Relaxed surfaces of Ag2Mg5Cd3I18 (P321)

Miller indices refer to the conventional cell with roughly a = 12.6 Å, c = 6.8 Å. A slab's termination, or an adsorbate's site, needn't be the most stable one. Unless it was free, the lattice is the bulk crystal's, which may come from another functional.

A (0001) slab (8 Ag, 12 Cd, 72 I and 20 Mg atoms), relaxed in r2SCAN+rVV10 with the first 38 atoms held:
112
Lattice="12.6392 0 0 0 21.8918 0 0 0 28.1286" pbc="T T F"
I 4.262 2.406 12.292
I 8.424 2.488 12.292
I 2.107 6.121 12.322
I 6.272 6.052 12.292
I 10.567 6.061 12.322
I 12.604 9.71 12.322
I 2.105 13.434 12.292
I 10.582 13.352 12.292
I 4.247 17.007 12.322
I 12.592 16.998 12.292
I 8.427 17.067 12.322
I 6.285 20.656 12.322
I 12.6 2.517 12.355
I 4.159 9.654 12.355
I 8.519 9.721 12.355
I 6.281 13.463 12.355
I 10.479 20.599 12.355
I 2.199 20.667 12.355
Ag 0 0 14.064
Ag 6.32 10.946 14.064
I 2.199 1.225 15.773
I 6.285 1.236 15.807
I 10.479 1.292 15.773
I 8.427 4.825 15.807
I 4.247 4.885 15.807
I 12.592 4.894 15.836
I 6.281 8.429 15.773
I 2.105 8.458 15.836
I 10.582 8.54 15.836
I 4.159 12.238 15.773
I 8.519 12.171 15.773
I 12.604 12.182 15.807
I 2.107 15.771 15.807
I 6.272 15.84 15.836
I 10.567 15.831 15.807
I 8.424 19.404 15.836
I 12.6 19.375 15.773
I 4.262 19.486 15.836
Ag 12.638 21.881 8.401
I 2.35 1.312 8.785
I 10.333 1.392 8.783
I 12.594 19.188 8.786
I 6.288 1.247 8.938
I 8.417 4.842 8.935
I 4.262 4.896 8.93
I 6.268 8.445 8.894
I 8.512 12.137 8.902
I 4.174 12.227 8.904
I 12.603 12.176 8.931
I 2.108 15.748 8.933
I 10.558 15.808 8.938
I 12.594 4.871 8.966
I 2.103 8.443 8.963
I 10.586 8.53 8.961
I 6.269 15.844 8.965
I 8.439 19.42 8.97
I 4.247 19.499 8.972
Ag 6.317 10.94 10.501
Mg 4.261 0.008 10.63
Cd 8.395 0.009 10.636
Cd 2.138 3.709 10.634
Mg 6.32 3.677 10.608
Mg 10.498 3.723 10.631
Mg 4.249 7.316 10.599
Cd 8.379 7.338 10.589
Cd 2.128 10.963 10.588
Mg 10.53 10.963 10.601
Mg 4.2 14.541 10.597
Cd 8.424 14.52 10.585
Mg -0.001 14.563 10.603
Cd 2.131 18.178 10.632
Mg 10.497 18.167 10.63
Mg 12.636 7.32 10.663
Mg 6.323 18.218 10.659
Ag 0.001 0.003 11.127
Ag 6.32 10.943 17.001
Cd 2.06 3.608 17.54
Mg 6.316 3.626 17.466
Mg 10.569 3.63 17.529
Mg 4.179 7.223 17.497
Cd 8.457 7.236 17.495
Mg 0.001 7.269 17.521
Cd 2.076 10.937 17.492
Mg 10.581 10.938 17.498
Mg 0.004 14.62 17.47
Mg 4.177 14.671 17.499
Cd 8.451 14.66 17.497
Cd 2.105 18.318 17.544
Mg 6.319 18.275 17.526
Mg 10.519 18.296 17.532
Mg 4.211 21.875 17.528
Cd 8.447 21.875 17.54
Ag 12.637 0.006 17.627
I 4.266 2.416 19.168
I 8.423 2.503 19.166
I 12.587 2.501 19.235
I 10.582 6.05 19.199
I 2.097 6.104 19.194
I 6.274 6.075 19.162
I 12.608 9.699 19.191
I 10.567 13.339 19.156
I 2.119 13.418 19.158
I 4.238 17.03 19.191
I 12.588 16.993 19.163
I 8.428 17.09 19.196
I 10.494 20.611 19.225
I 2.192 20.701 19.227
I 6.283 20.662 19.197
I 4.013 9.554 19.346
I 8.67 9.634 19.343
I 6.274 13.65 19.343
Ag 6.318 10.957 19.727

A (0001) slab (4 Ag, 6 Cd, 36 I and 10 Mg atoms), relaxed in r2SCAN+rVV10 with the first 28 atoms held:
56
Lattice="12.6392 0 0 -6.3196 10.9459 0 0 0 26.4194" pbc="T T F"
Ag 0 0 10.632
Mg 4.236 0 10.632
Cd 8.412 0 10.632
Mg 6.32 3.649 10.606
Mg -2.118 3.669 10.632
Cd 2.113 3.661 10.632
Cd -4.206 7.285 10.632
Mg 4.202 7.277 10.632
Mg 0 7.297 10.658
I 4.262 2.406 12.292
I 8.424 2.488 12.292
I -2.072 6.061 12.322
I 2.107 6.121 12.322
I 6.272 6.052 12.292
I -0.035 9.71 12.322
I -0.039 2.517 12.355
I -4.12 9.721 12.355
I 4.159 9.654 12.355
Ag 0 0 14.064
I 2.199 1.225 15.773
I 6.285 1.236 15.807
I 10.479 1.292 15.773
I 8.427 4.825 15.807
I -0.047 4.894 15.836
I 4.247 4.885 15.807
I 6.281 8.429 15.773
I -2.058 8.54 15.836
I 2.105 8.458 15.836
Ag 0 0 7.956
I 2.324 1.29 8.723
I 10.36 1.368 8.723
I 6.274 8.288 8.723
I 6.288 1.235 8.928
I 8.426 4.828 8.928
I -0.047 4.879 8.948
I 4.245 4.883 8.928
I -2.071 8.547 8.948
I 2.118 8.466 8.948
Mg 6.32 3.649 17.47
Mg -2.083 3.658 17.535
Mg 0 7.297 17.536
Mg 4.193 7.313 17.535
Mg -2.11 10.921 17.535
Cd 2.076 3.642 17.56
Cd -4.203 7.327 17.56
Cd 2.127 10.922 17.56
Ag 0 0 17.65
I 4.266 2.403 19.16
I -0.05 2.505 19.216
I 8.425 2.493 19.16
I 6.268 6.049 19.16
I -2.066 6.06 19.191
I 2.104 6.127 19.191
I -4.126 9.737 19.216
I -0.038 9.705 19.191
I 4.175 9.651 19.216

A (10-11) slab (4 Ag, 6 Cd, 36 I and 10 Mg atoms), relaxed in r2SCAN+rVV10 with the first 19 atoms held:
56
Lattice="12.6392 0 0 6.3196 12.9202 0 0 0 28.2697" pbc="T T F"
I 2.107 1.21 13.047
I 6.272 1.285 13.036
I 10.567 1.261 13.015
Cd 2.113 4.193 13.172
Mg 6.32 4.217 13.188
Mg 10.521 4.186 13.176
I 6.285 7.145 13.315
I 14.839 7.172 13.338
I 10.479 7.114 13.373
Ag 12.639 9.117 14.135
I 10.479 11.12 14.896
I 14.839 11.063 14.932
I 6.285 11.09 14.954
Mg 4.202 1.129 15.093
Cd 8.433 1.122 15.098
Mg 12.639 1.098 15.082
I 12.592 4.03 15.234
I 8.427 4.104 15.222
I 4.247 4.053 15.254
I 12.467 10.835 7.232
I 8.301 11.227 7.583
I 16.871 11.34 7.614
I 10.252 7.47 8.828
I 14.976 7.427 8.917
Cd 14.658 10.318 9.008
I 6.261 7.465 9.075
Mg 10.439 10.293 9.112
Mg 6.272 10.298 9.313
Ag 12.587 6.218 9.449
I 12.589 4.045 11.069
I 8.433 4.329 11.11
I 4.245 4.412 11.069
I 12.596 10.62 11.141
Mg 4.26 7.33 11.238
Cd 8.379 7.299 11.241
I 16.865 10.197 11.385
I 8.455 10.255 11.353
Ag 12.641 7.861 11.666
I 8.411 7.949 16.843
I 12.615 7.897 16.853
I 4.259 8.013 16.855
I 2.103 1.027 17.112
I 6.279 1.063 17.112
Cd 8.432 10.928 17.084
Mg 16.854 10.907 17.075
I 10.589 0.949 17.157
Ag 12.638 11.005 17.178
Mg 6.338 7.978 18.992
Mg 10.496 8.035 18.979
Cd 14.779 8.045 19.125
I 6.281 10.812 19.157
I 10.468 10.821 19.2
I 14.851 10.896 19.16
I 4.301 7.045 20.679
I 8.428 7.145 20.653
I 12.567 7.153 20.667

A (10-12) slab (8 Ag, 12 Cd, 72 I and 20 Mg atoms), relaxed in r2SCAN+rVV10 with the first 65 atoms held:
112
Lattice="12.6392 0 0 0 22.9428 0 0 0 30.5739" pbc="T T F"
I 2.199 4.761 11.539
I 10.479 4.825 11.518
I 6.285 4.781 11.567
I 4.159 13.834 12.305
I 8.519 13.899 12.285
I 12.604 13.879 12.256
Mg 6.32 7.581 12.432
Cd 2.113 7.6 12.454
Mg 10.521 7.608 12.451
I 8.424 1.237 12.709
I 12.6 1.19 12.658
I 4.262 1.315 12.685
I 6.272 10.379 13.323
I 10.567 10.396 13.348
I 2.107 10.454 13.33
Ag 0 4.108 13.549
Mg 4.236 4.108 13.549
Cd 8.412 4.108 13.549
Ag 6.32 15.579 13.549
I 10.567 20.762 13.75
I 2.107 20.704 13.768
I 6.272 20.779 13.776
I 4.262 6.9 14.413
I 8.424 6.978 14.389
I 12.6 7.025 14.44
Cd 2.113 0.615 14.644
Mg 10.521 0.607 14.647
Mg 6.32 0.634 14.666
I 4.159 17.323 14.793
I 8.519 17.259 14.814
I 12.604 17.279 14.842
I 6.285 3.434 15.531
I 10.479 3.39 15.58
I 2.199 3.454 15.56
Mg 0 20.079 15.707
Mg 4.202 20.106 15.726
Cd 8.433 20.099 15.729
I 6.281 13.688 15.933
I 2.105 13.735 15.984
I 10.582 13.813 15.96
I 8.427 0.009 16.605
I 4.247 22.894 16.623
I 12.592 22.877 16.598
Ag 0 5.134 16.824
Cd 2.093 16.606 16.824
Ag 6.32 16.606 16.824
Mg 10.556 16.606 16.824
I 4.247 10.317 17.025
I 8.427 10.26 17.043
I 12.592 10.334 17.05
I 10.582 19.398 17.688
I 2.105 19.476 17.664
I 6.281 19.523 17.715
Mg 0 13.132 17.941
Mg 4.202 13.105 17.922
Cd 8.433 13.113 17.919
I 2.199 6.814 18.088
I 6.285 6.835 18.117
I 10.479 6.879 18.068
I 12.604 15.932 18.806
I 8.519 15.953 18.835
I 4.159 15.888 18.855
Mg 6.32 9.635 18.982
Cd 2.113 9.654 19.004
Mg 10.521 9.662 19.001
I 2.102 19.191 7.782
I 6.244 19.181 7.757
I 10.618 19.294 7.789
I 8.528 15.176 8.245
I 4.153 15.259 8.218
I 12.601 15.245 8.271
Cd 8.455 17.916 9.019
Mg 0.017 17.936 9.164
Mg 4.172 17.887 9.156
I 2.102 11.689 9.433
I 6.267 11.682 9.373
I 10.587 11.782 9.404
Ag 6.316 14.564 10.148
Cd 2.124 14.578 10.235
Mg 10.53 14.603 10.257
I 8.424 8.213 10.506
I 4.255 8.27 10.485
I 12.589 8.287 10.51
I 10.582 17.346 11.217
I 2.093 17.4 11.24
I 6.296 17.476 11.249
Mg 4.246 11.066 11.319
Cd 8.386 11.08 11.287
Mg 12.634 11.09 11.375
I 8.454 3.323 19.234
I 4.224 3.39 19.216
I 12.593 2.908 19.354
Ag 0.003 5.707 19.527
Ag 6.319 17.453 19.503
I 6.268 12.433 19.902
I 2.118 12.522 19.894
I 10.549 12.464 19.911
Mg 4.26 6.123 20.076
Cd 8.375 6.15 20.077
I 4.245 8.911 20.98
I 8.432 8.998 20.961
I 12.588 9.279 21.074
Mg 6.268 2.773 21.193
Mg 10.438 2.727 21.395
Cd 2.011 2.678 21.485
I 6.256 5.456 22.14
Ag 12.579 6.759 22.079
I 2.33 5.459 22.296
I 10.246 5.393 22.376
I 4.225 1.347 22.589
I 8.296 1.449 22.647
I 12.463 1.755 23.1

A (03-32) slab (10 Ag, 15 Cd, 90 I and 25 Mg atoms), relaxed in r2SCAN+rVV10 with the first 28 atoms held:
140
Lattice="12.6392 0 0 0 30.0553 0 0 0 25.3591" pbc="T T F"
I 6.359 2.086 12.2
I 2.058 2.049 12.322
I 10.534 2.108 12.266
I 2.16 11.988 12.31
I 10.44 12.037 12.264
I 6.354 12.052 12.295
I 2.072 22.069 12.296
I 6.367 22.083 12.324
I 10.532 22.113 12.255
Mg 0 4.109 12.699
Cd 4.206 4.1 12.671
Mg 8.438 4.106 12.666
Ag 0 14.11 12.68
Cd 4.227 14.11 12.68
Mg 8.403 14.11 12.68
Mg 0 24.11 12.66
Cd 4.206 24.119 12.688
Mg 8.438 24.113 12.693
Ag 6.32 29.137 12.68
I 6.367 6.136 13.036
I 2.16 16.231 13.049
I 2.058 26.171 13.038
I 2.072 6.15 13.063
I 10.532 6.106 13.104
I 6.354 16.167 13.064
I 10.44 16.182 13.095
I 10.534 26.111 13.094
I 6.359 26.133 13.159
I 6.447 27.059 6.973
I 10.494 17.517 7.222
I 10.596 27.301 7.221
I 6.233 0.981 7.328
I 6.386 7.377 7.345
I 2.187 7.472 7.324
I 10.47 7.534 7.264
I 2.057 17.447 7.302
I 6.34 17.682 7.269
I 2.091 27.514 7.283
I 10.27 1.138 7.54
I 6.387 21.604 7.514
I 6.249 11.333 7.635
I 2.039 21.422 7.562
I 1.727 1.481 7.671
I 10.584 21.416 7.696
Mg 8.331 29.139 7.727
Ag 12.558 9.504 7.845
I 10.252 11.552 7.813
I 1.976 11.578 7.851
Mg 12.63 19.46 7.89
Cd 4.155 19.594 7.921
Mg 8.505 19.575 7.925
Mg 12.455 29.479 7.879
Cd 3.867 29.735 7.929
Mg 8.364 9.454 7.966
Cd 4.06 9.593 8.008
Ag 6.391 24.415 8.052
I 0.015 14.749 9.68
I 4.235 14.828 9.71
I 4.038 24.654 9.741
I 0.042 4.723 9.806
I 4.2 4.726 9.752
I 8.411 4.682 9.802
Ag 12.352 11.615 9.811
I 8.342 14.774 9.779
I 8.614 24.551 9.84
I 0.07 24.71 9.767
Ag 6.312 26.646 10.038
Mg 6.327 6.721 10.117
Mg 2.113 6.777 10.127
Cd 10.532 6.78 10.112
Mg 2.102 16.735 10.19
Cd 10.536 16.726 10.164
Mg 6.307 16.804 10.198
Cd 10.578 26.721 10.186
Mg 2.06 26.757 10.172
I 8.422 28.791 10.531
I 0.033 18.811 10.615
I 8.381 18.87 10.624
I 0.005 28.836 10.619
I 4.132 28.786 10.623
I 8.358 8.784 10.699
I 4.218 18.827 10.672
I 4.233 8.708 10.75
I 0.032 8.755 10.773
I 0.032 19.464 14.586
I 4.233 19.511 14.609
I 8.381 9.35 14.735
I 0.033 9.408 14.744
I 4.218 9.392 14.687
I 8.358 19.435 14.66
I 0.005 29.439 14.74
I 4.132 29.488 14.736
I 8.422 29.483 14.829
Mg 2.06 1.462 15.187
Cd 10.578 1.499 15.174
Mg 6.307 11.416 15.162
Mg 2.102 11.485 15.169
Cd 10.536 11.493 15.195
Mg 2.113 21.442 15.232
Cd 10.532 21.439 15.247
Mg 6.327 21.498 15.243
Ag 6.312 1.573 15.321
I 8.614 3.668 15.519
Ag 12.352 16.604 15.549
I 0.07 3.509 15.592
I 4.038 3.565 15.618
I 4.235 13.391 15.649
I 8.342 13.445 15.58
I 0.042 23.496 15.553
I 4.2 23.494 15.608
I 8.411 23.537 15.557
I 0.015 13.47 15.679
Ag 6.391 3.804 17.307
Cd 4.155 8.626 17.438
Mg 8.505 8.644 17.434
Cd 4.06 18.626 17.351
Mg 8.364 18.765 17.393
Cd 3.867 28.54 17.43
Mg 12.63 8.76 17.469
I 1.976 16.641 17.508
I 10.252 16.667 17.547
Ag 12.558 18.715 17.514
Mg 12.455 28.795 17.48
Mg 8.331 29.136 17.632
I 10.584 6.803 17.663
I 6.249 16.886 17.724
I 1.727 26.738 17.688
I 6.387 6.615 17.845
I 2.039 6.797 17.797
I 10.27 27.081 17.819
I 2.187 20.747 18.035
I 6.386 20.842 18.015
I 6.233 27.238 18.031
I 2.091 0.706 18.076
I 10.596 0.918 18.138
I 6.34 10.538 18.09
I 10.494 10.702 18.137
I 2.057 10.773 18.057
I 10.47 20.685 18.095
I 6.447 1.16 18.386

A (01-11) slab (4 Ag, 6 Cd, 36 I and 10 Mg atoms), relaxed in r2SCAN+rVV10 with the first 22 atoms held:
56
Lattice="12.6392 0 0 -6.3196 12.9202 0 0 0 25.9201" pbc="T T F"
I -2.199 5.6 10.917
I 6.354 5.592 10.883
I 2.16 5.657 10.881
I -2.107 11.582 11.239
I 2.072 11.531 11.271
I 6.367 11.539 11.301
Mg 6.32 0.542 12.024
Mg 2.118 0.539 12.057
Cd 10.526 0.546 12.052
I 4.215 2.421 12.836
I 8.377 2.491 12.793
I 0.039 2.43 12.905
Ag 0 5.47 13.015
I 0.039 8.511 13.126
I 4.215 8.52 13.195
I 8.377 8.45 13.238
Cd -2.113 10.395 13.978
Mg 2.118 10.402 13.974
Mg 6.32 10.399 14.007
I 0.047 12.322 14.729
I -4.247 12.33 14.759
I 4.212 12.279 14.791
I 0.029 5.3 6.827
I 4.181 4.889 7.343
I 8.404 4.85 7.396
Ag 0.004 2.857 8.008
Mg 6.318 6.742 8.323
Mg 2.146 6.841 8.313
I 8.35 8.717 8.347
Cd -2.088 6.935 8.357
I 4.258 8.667 8.434
I 0.099 8.753 8.639
I 2.183 1.611 9.228
I 10.411 1.679 9.192
I 6.356 1.696 9.299
Cd 4.242 3.61 10.101
Mg 8.386 3.626 10.071
Ag 0 3.859 10.544
I 2.166 5.338 15.043
I -2.202 5.372 15.014
I 6.333 5.447 15.055
Cd 4.191 7.402 16.011
Mg 8.427 7.362 15.987
Ag -0.002 7.33 16.26
I -2.172 9.233 16.715
I 2.111 9.312 16.685
I 6.358 9.296 16.709
I 0.15 2.088 17.238
I 4.292 2.307 17.418
I 8.404 2.276 17.529
Cd 10.658 3.986 17.55
Mg 2.111 4.088 17.579
Mg 6.341 4.241 17.6
I 4.165 6.024 18.637
I 8.363 6.109 18.573
I 0.012 5.752 18.763

A (02-21) slab (6 Ag, 9 Cd, 54 I and 15 Mg atoms), relaxed in r2SCAN+rVV10 with the first 28 atoms held:
84
Lattice="12.6392 0 0 -6.3196 17.5581 0 0 0 26.6583" pbc="T T F"
Ag 0 8.051 11.479
I 0.047 1.018 12.131
I 4.212 1.038 12.059
I 8.392 1 12.106
Mg 2.118 3.08 12.208
Mg 6.32 3.072 12.176
Cd 10.526 3.085 12.202
I 4.215 5.114 12.32
I 8.377 5.165 12.256
I 0.039 5.145 12.382
I -2.199 8.624 13.502
I 6.354 8.643 13.532
I 2.16 8.581 13.555
Ag 0 10.734 13.619
Cd 4.227 10.734 13.619
Mg 8.403 10.734 13.619
I -2.199 12.845 13.735
I 6.354 12.826 13.706
I 2.16 12.887 13.683
I 0.039 16.324 14.856
I 4.215 16.354 14.918
Cd 4.206 0.825 15.036
Mg 8.438 0.83 15.03
I -4.262 16.303 14.982
Mg 0 0.838 15.062
I 2.072 2.91 15.132
I 6.367 2.893 15.107
I 10.532 2.873 15.179
I 6.338 17.039 7.291
I 2.008 17.157 7.563
I -2.153 17.144 7.702
I -2.086 13.206 7.752
I 2.074 13.18 7.819
I 6.375 13.199 7.834
Mg -4.146 15.222 8.133
Mg -0.041 15.307 8.135
Cd 4.111 15.295 8.117
I 2.617 7.521 8.884
I 6.864 7.473 8.887
Ag 0.066 1.49 9.144
I -1.822 7.286 9.136
I 10.346 3.132 9.189
I 6.327 3.444 9.185
I 2.117 3.34 9.277
Mg 8.685 5.471 9.51
Ag 0.539 5.802 9.618
Cd 4.682 5.806 9.567
I 0.094 10.885 10.505
I 4.265 10.976 10.605
I 8.412 10.92 10.676
Cd -2.072 12.917 10.811
Mg 2.145 12.946 10.813
Mg 6.343 12.985 10.795
I 0.047 15.036 10.921
I -4.262 15.11 10.912
I 4.243 15.083 10.959
I 4.21 6.429 16.235
I 0.034 6.448 16.293
I 8.395 6.398 16.281
Ag -0.25 13.706 16.354
Mg 2.105 8.517 16.533
Mg 6.311 8.477 16.49
Cd -2.112 8.559 16.525
I 8.353 10.572 16.543
I 4.208 10.516 16.611
I 0.025 10.61 16.646
Cd 4.085 16.077 17.809
Mg -4.264 16.17 17.795
Ag -0.058 16.151 17.895
I 4.158 0.605 18.047
I 8.485 0.675 17.986
I 0.054 0.751 17.957
I -2.396 14.076 18.206
I 2.006 14.082 18.207
I 6.254 14.383 18.448
Cd 4.239 5.989 19.084
Mg 0.001 6.137 19.095
Mg 8.452 6.1 19.077
I 2.078 8.228 19.415
I 6.35 8.202 19.394
I 10.562 4.296 19.501
I -2.125 8.216 19.486
I 6.419 4.224 19.595
I 2.047 4.264 19.615
